Relaxed crystal structures

Y5Se6 (C2/m), relaxed in r2SCAN:
{"group": "C2/m", "cell": {"a": 7.03, "b": 12.161, "c": 7.019, "beta": 109.52}, "sites": [["Y", "2a", 0, 0, 0], ["Y", "4g", 0, 0.336, 0], ["Y", "4h", 0, 0.1654, 0.5], ["Se", "4i", 0.2525, 0, 0.7448], ["Se", "8j", 0.2516, 0.1656, 0.251]]}

Y5S6 (C2/m), relaxed in r2SCAN:
{"group": "C2/m", "cell": {"a": 6.761, "b": 11.697, "c": 6.74, "beta": 109.44}, "sites": [["Y", "2a", 0, 0, 0], ["Y", "4g", 0, 0.3373, 0], ["Y", "4h", 0, 0.1664, 0.5], ["S", "4i", 0.2491, 0, 0.746], ["S", "8j", 0.2482, 0.1676, 0.2479]]}

Zr2S3 (Fddd), relaxed in r2SCAN:
{"group": "Fddd", "origin": 2, "cell": {"a": 10.29, "b": 7.305, "c": 21.858}, "sites": [["Zr", "16g", 0.125, 0.125, 0.0378], ["Zr", "16g", 0.125, 0.125, 0.3749], ["S", "16f", 0.125, 0.3733, 0.125], ["S", "32h", 0.3798, 0.1205, 0.041]]}

Y2S3 (Fddd), relaxed in r2SCAN:
{"group": "Fddd", "origin": 2, "cell": {"a": 11.102, "b": 7.961, "c": 23.599}, "sites": [["Y", "16g", 0.125, 0.125, 0.0402], ["Y", "16g", 0.125, 0.125, 0.3796], ["S", "16f", 0.125, 0.3591, 0.125], ["S", "32h", 0.369, 0.1382, 0.0455]]}
